Relaxed structures from a DFT study of the gas-phase silylation Ni(CH2CHCH2)Cp + SiH4 → Ni(SiH3)Cp + CH3CHCH2

They can include metastable forms and fragments. Learned potentials proposed many of the starting structures.

The products' complex (8 C, 14 H, 1 Ni and 1 Si atoms, singlet), relaxed in ωB97X-D3(BJ):
24
pbc="F F F"
Ni 0.185 0.281 0.136
C -1.709 -1.941 0.079
H -0.85 -2.586 0.316
H -2.618 -2.418 0.486
C -1.544 -0.561 0.671
H -2.39 0.11 0.48
C -0.736 -0.291 1.784
H -0.156 -1.099 2.243
H -0.943 0.571 2.424
C 1.163 -0.579 -1.587
H 0.652 -1.073 -2.413
C 1.362 0.827 -1.446
H 1.117 1.587 -2.189
C 2.098 1.055 -0.22
H 2.433 2.024 0.15
C 2.278 -0.194 0.405
H 2.764 -0.368 1.365
C 1.681 -1.2 -0.427
H 1.654 -2.267 -0.207
Si -0.926 2.149 -0.199
H -0.07 3.358 -0.391
H -1.806 2.065 -1.403
H -1.823 2.451 0.958
H -1.818 -1.9 -1.015
